Relaxed structures from a DFT study of As on Ge's site at the 90° Shockley partial in Ge (Fd-3m)

They can include metastable forms and reference structures, such as a clean host or a free molecule. Learned potentials proposed many of the starting structures, and made any amorphous part.

The defect in the dipole's cell (AsGe575, charge +1), relaxed in r2SCAN:
576
Lattice="19.6782 -19.7375 0.0104 21.9969 19.7375 -0.0297 0 0 16.0607" pbc="T T T"
Ge 20.505 -16.856 0.022
Ge 22.789 -16.025 0.018
Ge 15.742 -13.551 0.014
Ge 22.689 -13.565 0.01
Ge 18.058 -12.732 0.013
Ge 24.969 -12.706 0.005
Ge 11.009 -10.302 0.017
Ge 18.018 -10.263 0.009
Ge 24.93 -10.265 -0.001
Ge 20.338 -9.449 0.004
Ge 20.364 -6.984 0.003
Ge 29.532 -6.259 -0.002
Ge 8.613 -6.151 0.012
Ge 15.725 -6.157 0.001
Ge 22.684 -6.165 -0.005
Ge 29.53 -3.843 0.006
Ge 8.528 -3.673 0.003
Ge 15.828 -3.686 0.002
Ge 22.789 -3.7 -0.006
Ge 36.28 -3.733 0.029
Ge 3.831 -2.884 0.027
Ge 18.198 -2.876 -0.002
Ge 18.517 -0.421 0.006
Ge 38.257 -0.419 0.018
Ge 1.136 0.413 0.043
Ge 35.919 0.411 0.017
Ge 7.677 2.916 -0.002
Ge 21.16 2.872 -0.003
Ge 35.535 2.869 0.004
Ge 14.362 3.021 0.015
Ge 30.673 3.503 0.043
Ge 23.511 3.692 -0.006
Ge 37.844 3.719 -0.007
Ge 16.664 3.77 0.001
Ge 30.676 6.027 0.02
Ge 16.724 6.21 0.003
Ge 23.621 6.158 -0.004
Ge 33.01 6.931 -0.003
Ge 19.03 7.012 -0.004
Ge 25.965 6.96 -0.004
Ge 25.99 9.433 -0.003
Ge 19.047 9.465 0.003
Ge 28.325 10.243 0.009
Ge 14.452 10.272 0.013
Ge 21.354 10.282 -0.005
Ge 14.413 12.71 0.039
Ge 21.313 12.745 -0.002
Ge 28.294 12.725 -0.001
Ge 16.695 13.553 0.01
Ge 23.622 13.559 -0.006
Ge 23.52 16.023 -0.003
Ge 18.873 16.853 0.007
Ge 31.791 -2.977 0.099
Ge 3.498 -0.417 0.09
Ge 7.952 0.446 0.077
As 31.321 -0.556 0.277
Ge 13.925 0.644 0.274
Ge 11.605 0.649 1.308
Ge 11.046 3.002 1.843
Ge 12.195 -6.086 1.945
Ge 12.23 -3.581 1.878
Ge 24.32 0.396 1.935
Ge 8.72 7.068 1.937
Ge 17.048 -16.841 2.032
Ge 19.346 -16.015 2.031
Ge 19.232 -13.554 2.021
Ge 26.125 -13.526 1.999
Ge 14.55 -12.745 2.025
Ge 21.534 -12.738 2.016
Ge 14.521 -10.263 2.013
Ge 21.489 -10.279 2.01
Ge 28.374 -10.246 1.977
Ge 23.789 -9.456 2.008
Ge 30.692 -9.491 1.997
Ge 9.842 -9.444 2.027
Ge 16.852 -9.441 2.02
Ge 30.669 -7.072 1.999
Ge 16.877 -6.966 2.022
Ge 23.805 -7.006 2.005
Ge 9.844 -6.934 2.015
Ge 19.217 -6.16 2.014
Ge 26.108 -6.202 1.993
Ge 26.184 -3.76 1.989
Ge 5.034 -3.696 2.041
Ge 19.322 -3.692 2.019
Ge 28.469 -2.951 2
Ge 21.667 -2.872 2.003
Ge 35.148 -2.898 2.042
Ge 7.356 -2.832 2.047
Ge 14.672 -2.816 1.987
Ge 29.028 -0.565 1.977
Ge 21.954 -0.413 1.991
Ge 34.804 -0.446 2.038
Ge 17.487 0.425 2.037
Ge 39.379 0.431 2.009
Ge 4.268 2.886 2.02
Ge 17.723 2.885 2.013
Ge 24.672 2.85 1.989
Ge 27.073 3.626 1.976
Ge 20.045 3.705 2.006
Ge 34.294 3.653 2.014
Ge 6.515 3.766 1.983
Ge 13.276 3.9 1.996
Ge 27.141 6.109 1.99
Ge 34.224 6.131 2.005
Ge 20.152 6.168 2.005
Ge 13.301 6.306 2.007
Ge 29.508 6.889 2.026
Ge 15.609 7.046 2.009
Ge 22.474 6.989 2.001
Ge 29.518 9.401 2.011
Ge 15.605 9.478 2.017
Ge 22.505 9.456 2.005
Ge 17.901 10.292 2.008
Ge 24.828 10.271 2.002
Ge 17.856 12.742 2.011
Ge 24.798 12.742 2.005
Ge 20.15 13.563 2.006
Ge 27.12 13.569 2.006
Ge 20.042 16.02 2.006
Ge 22.331 16.848 2.002
Ge 22.022 19.315 2.009
Ge 32.944 -6.216 2.057
Ge 32.9 -3.776 2.108
Ge 15.174 -0.384 2.085
Ge 4.673 0.431 2.096
Ge 31.968 2.738 2.06
Ge 7.086 -0.359 2.202
Ge 32.414 0.287 2.328
Ge 11.74 -0.358 3.609
Ge 27.684 0.332 3.829
Ge 11.127 -2.767 3.912
Ge 9.893 3.853 3.865
Ge 9.875 6.278 3.922
Ge 20.514 -16.849 4.041
Ge 22.797 -16.014 4.038
Ge 15.751 -13.552 4.031
Ge 22.688 -13.559 4.025
Ge 18.066 -12.733 4.031
Ge 24.978 -12.733 4.017
Ge 11.007 -10.307 4.032
Ge 18.025 -10.267 4.024
Ge 24.931 -10.287 4.012
Ge 20.343 -9.453 4.019
Ge 27.225 -9.472 3.993
Ge 13.335 -9.427 4.012
Ge 20.369 -6.989 4.018
Ge 27.219 -7.046 4
Ge 13.347 -6.924 3.989
Ge 29.529 -6.314 4.006
Ge 22.686 -6.165 4.011
Ge 8.683 -6.063 4.033
Ge 15.707 -6.128 4.027
Ge 29.527 -3.917 3.981
Ge 22.791 -3.704 4.01
Ge 36.303 -3.733 4.034
Ge 15.782 -3.646 4.036
Ge 8.669 -3.54 4.028
Ge 3.803 -2.892 4.039
Ge 18.173 -2.861 4.027
Ge 25.11 -2.888 3.992
Ge 3.477 -0.424 4.046
Ge 25.359 -0.431 3.966
Ge 38.301 -0.414 4.021
Ge 1.15 0.422 4.03
Ge 20.859 0.416 4.031
Ge 35.971 0.421 3.986
Ge 28.198 2.757 3.995
Ge 14.297 2.91 3.98
Ge 21.171 2.874 4.011
Ge 35.548 2.872 4.019
Ge 7.626 3.016 4.018
Ge 16.608 3.716 4.014
Ge 23.523 3.691 3.993
Ge 37.854 3.721 4.013
Ge 30.675 6.002 4.04
Ge 16.701 6.174 4.015
Ge 23.632 6.162 4.003
Ge 33.008 6.923 4.013
Ge 19.012 6.989 4.01
Ge 25.979 6.967 3.993
Ge 12.165 7.074 4.012
Ge 19.037 9.446 4.01
Ge 26.009 9.449 4.003
Ge 12.152 9.493 4.016
Ge 14.458 10.279 4.023
Ge 21.344 10.27 4.011
Ge 28.349 10.277 4.007
Ge 14.426 12.712 4.04
Ge 21.305 12.733 4.013
Ge 28.342 12.778 4.006
Ge 16.707 13.554 4.018
Ge 23.612 13.55 4.01
Ge 23.501 16.012 4.01
Ge 18.894 16.854 4.015
Ge 31.758 -3.011 4.134
Ge 18.491 -0.405 4.088
Ge 14.033 0.447 4.064
Ge 30.68 3.464 4.067
Ge 8.05 0.627 4.305
Ge 31.28 -0.624 4.459
Ge 10.36 0.637 5.346
Ge 28.939 -0.597 5.676
Ge 10.927 2.98 5.873
Ge 19.233 -13.556 6.043
Ge 26.124 -13.511 6.04
Ge 14.555 -12.739 6.035
Ge 21.536 -12.737 6.037
Ge 14.524 -10.26 6.019
Ge 21.492 -10.276 6.03
Ge 28.382 -10.257 5.996
Ge 23.795 -9.452 6.019
Ge 30.685 -9.46 6.031
Ge 9.838 -9.448 6.038
Ge 16.855 -9.444 6.028
Ge 16.882 -6.974 6.024
Ge 23.814 -6.999 6.019
Ge 30.673 -7.039 6.033
Ge 9.841 -6.943 6.038
Ge 19.221 -6.165 6.023
Ge 26.119 -6.191 6.006
Ge 12.187 -6.092 6.012
Ge 5.016 -3.717 6.035
Ge 19.331 -3.701 6.023
Ge 26.192 -3.749 6.001
Ge 12.215 -3.589 5.988
Ge 28.499 -2.983 5.969
Ge 21.675 -2.874 6.016
Ge 35.164 -2.901 6.032
Ge 7.319 -2.826 6.025
Ge 21.979 -0.418 6.028
Ge 34.931 -0.428 5.997
Ge 24.314 0.415 5.99
Ge 39.423 0.428 6.021
Ge 4.273 2.898 6.036
Ge 17.707 2.88 6.026
Ge 24.658 2.867 6.005
Ge 13.237 3.744 5.997
Ge 20.04 3.699 6.014
Ge 27.043 3.658 5.982
Ge 34.318 3.663 6.038
Ge 6.526 3.789 6.047
Ge 27.128 6.132 6.004
Ge 34.233 6.139 6.021
Ge 13.271 6.191 6.004
Ge 20.148 6.166 6.018
Ge 29.49 6.918 6.016
Ge 8.735 7.046 5.956
Ge 15.574 7.004 6.019
Ge 22.475 6.98 6.011
Ge 15.588 9.45 6.028
Ge 22.503 9.447 6.016
Ge 29.51 9.418 6.014
Ge 17.893 10.263 6.016
Ge 24.828 10.257 6.012
Ge 17.858 12.712 6.014
Ge 24.792 12.728 6.015
Ge 20.149 13.556 6.021
Ge 27.112 13.551 6.013
Ge 20.05 16.016 6.022
Ge 22.341 16.848 6.023
Ge 22.081 19.323 6.029
Ge 17.043 -16.849 6.057
Ge 19.342 -16.02 6.053
Ge 32.969 -6.243 6.068
Ge 32.934 -3.819 6.101
Ge 14.626 -2.814 6.068
Ge 6.804 -0.387 6.135
Ge 4.502 0.428 6.081
Ge 17.313 0.434 6.096
Ge 32.006 2.752 6.105
Ge 14.89 -0.345 6.204
Ge 32.604 0.324 6.328
Ge 10.226 -0.392 7.625
Ge 27.936 0.338 7.799
Ge 10.848 -2.805 7.92
Ge 25.51 -0.428 7.939
Ge 9.894 3.84 7.913
Ge 15.736 -13.561 8.049
Ge 22.699 -13.555 8.044
Ge 18.054 -12.734 8.049
Ge 24.978 -12.692 8.038
Ge 11.007 -10.3 8.048
Ge 18.017 -10.265 8.042
Ge 24.946 -10.246 8.031
Ge 13.341 -9.454 8.027
Ge 20.338 -9.448 8.036
Ge 27.247 -9.43 8.003
Ge 13.371 -6.966 8.003
Ge 20.366 -6.983 8.036
Ge 27.262 -6.988 8.014
Ge 15.723 -6.158 8.033
Ge 22.689 -6.161 8.026
Ge 29.568 -6.183 8.03
Ge 8.611 -6.149 8.042
Ge 36.308 -3.782 8.017
Ge 8.525 -3.672 8.034
Ge 15.826 -3.687 8.034
Ge 22.799 -3.697 8.026
Ge 29.597 -3.736 8.026
Ge 18.195 -2.875 8.029
Ge 25.13 -2.874 8.006
Ge 18.517 -0.42 8.039
Ge 38.343 -0.427 8.025
Ge 20.852 0.42 8.014
Ge 36.035 0.381 7.994
Ge 28.215 2.801 7.97
Ge 35.529 2.822 8.048
Ge 7.677 2.915 8.03
Ge 21.163 2.875 8.025
Ge 14.363 3.02 8.045
Ge 30.632 3.568 8.029
Ge 23.515 3.695 8.014
Ge 37.832 3.71 8.039
Ge 16.663 3.775 8.03
Ge 30.658 6.07 8.026
Ge 16.723 6.215 8.031
Ge 23.621 6.16 8.023
Ge 9.867 6.262 7.965
Ge 33 6.933 8.02
Ge 12.167 7.037 8.006
Ge 19.03 7.014 8.026
Ge 25.967 6.957 8.017
Ge 25.99 9.43 8.025
Ge 12.157 9.458 8.01
Ge 19.046 9.466 8.03
Ge 28.325 10.238 8.027
Ge 14.456 10.263 8.041
Ge 21.355 10.279 8.026
Ge 21.314 12.74 8.03
Ge 28.293 12.722 8.024
Ge 16.714 13.519 8.019
Ge 23.624 13.556 8.027
Ge 23.521 16.019 8.031
Ge 18.889 16.839 8.027
Ge 20.517 -16.852 8.062
Ge 22.799 -16.017 8.054
Ge 3.832 -2.887 8.062
Ge 3.513 -0.418 8.136
Ge 1.161 0.418 8.101
Ge 7.949 0.445 8.111
Ge 14.424 12.696 8.066
Ge 31.908 -2.981 8.152
Ge 13.923 0.644 8.305
Ge 32.47 -0.636 8.647
Ge 11.604 0.649 9.337
Ge 34.757 -0.623 9.802
Ge 12.229 -3.58 9.908
Ge 28.772 -0.444 9.949
Ge 11.046 3.001 9.873
Ge 26.127 -13.526 10.03
Ge 21.537 -12.732 10.047
Ge 14.497 -10.298 10.043
Ge 21.498 -10.271 10.041
Ge 28.374 -10.247 10.007
Ge 16.834 -9.463 10.05
Ge 30.688 -9.491 10.023
Ge 23.801 -9.438 10.038
Ge 30.671 -7.072 10.023
Ge 23.826 -6.983 10.034
Ge 9.841 -6.932 10.045
Ge 19.209 -6.168 10.043
Ge 26.135 -6.166 10.021
Ge 12.193 -6.085 9.976
Ge 19.319 -3.698 10.047
Ge 26.225 -3.71 10.02
Ge 35.204 -3.012 10.047
Ge 21.666 -2.872 10.03
Ge 28.537 -2.909 10.046
Ge 14.67 -2.815 10.018
Ge 21.964 -0.415 10.016
Ge 24.339 0.403 9.958
Ge 17.725 2.889 10.042
Ge 24.666 2.857 10.016
Ge 34.17 3.529 10.035
Ge 27.062 3.633 10.007
Ge 20.049 3.709 10.036
Ge 6.518 3.767 10.016
Ge 13.277 3.897 10.025
Ge 27.136 6.116 10.021
Ge 34.159 6.051 10.025
Ge 20.152 6.172 10.037
Ge 13.303 6.303 10.037
Ge 15.61 7.045 10.041
Ge 22.477 6.988 10.033
Ge 8.72 7.067 9.967
Ge 29.511 9.413 10.038
Ge 22.504 9.454 10.038
Ge 17.903 10.289 10.04
Ge 24.83 10.265 10.034
Ge 17.856 12.736 10.044
Ge 24.797 12.737 10.038
Ge 20.149 13.558 10.039
Ge 27.121 13.562 10.037
Ge 20.04 16.012 10.037
Ge 22.327 16.844 10.036
Ge 17.048 -16.852 10.065
Ge 19.344 -16.016 10.064
Ge 19.233 -13.555 10.053
Ge 14.502 -12.795 10.052
Ge 9.838 -9.441 10.056
Ge 16.867 -6.982 10.052
Ge 32.962 -6.283 10.112
Ge 5.034 -3.702 10.074
Ge 7.354 -2.833 10.081
Ge 15.174 -0.383 10.115
Ge 4.677 0.43 10.14
Ge 17.486 0.429 10.066
Ge 39.367 0.419 10.057
Ge 31.706 2.76 10.112
Ge 4.273 2.885 10.054
Ge 29.498 6.909 10.052
Ge 15.607 9.476 10.051
Ge 22.016 19.31 10.055
Ge 32.942 -3.865 10.155
Ge 7.088 -0.361 10.239
Ge 31.069 0.357 10.357
Ge 11.74 -0.358 11.639
Ge 11.127 -2.767 11.943
Ge 35.733 0.352 11.923
Ge 9.894 3.851 11.895
Ge 24.978 -12.731 12.046
Ge 24.933 -10.284 12.041
Ge 20.335 -9.46 12.047
Ge 27.226 -9.466 12.021
Ge 13.33 -9.43 12.04
Ge 20.366 -6.995 12.045
Ge 27.221 -7.037 12.029
Ge 13.345 -6.926 12.017
Ge 29.531 -6.305 12.026
Ge 22.683 -6.166 12.038
Ge 29.55 -3.9 12.034
Ge 22.79 -3.705 12.035
Ge 25.11 -2.884 12.024
Ge 25.349 -0.426 12.009
Ge 38.156 -0.432 12.003
Ge 27.672 0.358 11.971
Ge 35.483 2.827 12.021
Ge 14.299 2.91 12.01
Ge 21.175 2.874 12.042
Ge 7.628 3.014 12.049
Ge 16.61 3.717 12.044
Ge 23.529 3.69 12.032
Ge 37.808 3.684 12.026
Ge 16.702 6.174 12.047
Ge 23.634 6.16 12.037
Ge 9.875 6.275 11.951
Ge 32.996 6.922 12.041
Ge 19.011 6.993 12.044
Ge 25.983 6.96 12.035
Ge 12.164 7.069 12.04
Ge 26.01 9.444 12.038
Ge 12.15 9.487 12.04
Ge 19.033 9.452 12.049
Ge 21.342 10.271 12.045
Ge 28.349 10.273 12.046
Ge 21.3 12.734 12.049
Ge 28.342 12.774 12.041
Ge 23.609 13.548 12.043
Ge 23.496 16.01 12.044
Ge 18.886 16.852 12.045
Ge 20.515 -16.853 12.07
Ge 22.796 -16.015 12.067
Ge 15.724 -13.583 12.054
Ge 22.689 -13.56 12.055
Ge 18.044 -12.751 12.056
Ge 11.004 -10.307 12.058
Ge 18.015 -10.282 12.052
Ge 8.682 -6.064 12.065
Ge 15.705 -6.13 12.056
Ge 36.31 -3.759 12.086
Ge 15.781 -3.648 12.064
Ge 8.669 -3.541 12.059
Ge 3.799 -2.896 12.072
Ge 18.172 -2.861 12.054
Ge 3.467 -0.429 12.085
Ge 18.494 -0.405 12.113
Ge 1.134 0.417 12.073
Ge 14.033 0.448 12.094
Ge 20.866 0.417 12.058
Ge 28.166 2.794 12.055
Ge 30.604 3.568 12.148
Ge 30.646 6.07 12.095
Ge 14.46 10.258 12.068
Ge 14.429 12.684 12.1
Ge 16.705 13.535 12.062
Ge 31.779 -2.992 12.151
Ge 8.055 0.626 12.338
Ge 31.214 -0.637 12.63
Ge 10.364 0.637 13.377
Ge 28.923 -0.639 13.813
Ge 10.929 2.98 13.904
Ge 14.522 -10.264 14.045
Ge 28.378 -10.262 14.023
Ge 23.788 -9.46 14.047
Ge 23.803 -7.008 14.047
Ge 26.106 -6.202 14.035
Ge 12.188 -6.092 14.041
Ge 26.167 -3.762 14.037
Ge 19.33 -3.702 14.049
Ge 12.217 -3.589 14.017
Ge 28.472 -3.028 14.02
Ge 21.673 -2.875 14.043
Ge 24.314 0.409 14.044
Ge 39.304 0.409 14.029
Ge 13.238 3.745 14.027
Ge 20.041 3.698 14.045
Ge 34.226 6.141 14.045
Ge 13.27 6.191 14.035
Ge 20.149 6.165 14.049
Ge 8.733 7.043 13.984
Ge 22.476 6.979 14.044
Ge 22.504 9.446 14.049
Ge 24.828 10.257 14.045
Ge 24.792 12.727 14.046
Ge 27.112 13.55 14.045
Ge 22.006 19.317 14.046
Ge 17.021 -16.857 14.069
Ge 19.326 -16.03 14.071
Ge 19.222 -13.566 14.066
Ge 26.122 -13.514 14.068
Ge 14.55 -12.743 14.06
Ge 21.527 -12.745 14.062
Ge 21.485 -10.284 14.057
Ge 30.683 -9.47 14.053
Ge 9.839 -9.45 14.07
Ge 16.853 -9.447 14.056
Ge 30.662 -7.052 14.056
Ge 16.881 -6.976 14.052
Ge 9.842 -6.944 14.067
Ge 19.22 -6.167 14.05
Ge 32.95 -6.235 14.108
Ge 32.902 -3.803 14.138
Ge 5.017 -3.719 14.066
Ge 35.144 -2.918 14.08
Ge 7.319 -2.828 14.055
Ge 14.627 -2.813 14.097
Ge 34.863 -0.463 14.063
Ge 21.979 -0.419 14.056
Ge 4.506 0.427 14.108
Ge 17.315 0.432 14.123
Ge 31.987 2.775 14.121
Ge 4.273 2.896 14.064
Ge 17.709 2.879 14.056
Ge 24.655 2.862 14.051
Ge 27.041 3.649 14.066
Ge 34.305 3.667 14.052
Ge 6.526 3.788 14.075
Ge 27.129 6.126 14.056
Ge 29.485 6.928 14.089
Ge 15.576 6.998 14.055
Ge 15.59 9.441 14.071
Ge 29.507 9.424 14.064
Ge 17.888 10.27 14.059
Ge 17.849 12.724 14.068
Ge 20.14 13.563 14.056
Ge 20.038 16.025 14.06
Ge 22.329 16.849 14.054
Ge 6.807 -0.388 14.165
Ge 14.891 -0.345 14.233
Ge 32.569 0.357 14.366
Ge 10.229 -0.392 15.656
Ge 9.895 3.841 15.943
Ge 27.23 -9.458 16.031
Ge 13.373 -6.965 16.031
Ge 27.226 -7.027 16.044
Ge 25.112 -2.88 16.044
Ge 10.851 -2.806 15.95
Ge 25.507 -0.433 15.998
Ge 27.937 0.254 15.973
Ge 20.85 0.417 16.044
Ge 28.232 2.735 16.034
Ge 9.866 6.264 15.995
Ge 12.166 7.04 16.036
Ge 12.154 9.462 16.04
Ge 13.344 -9.453 16.056
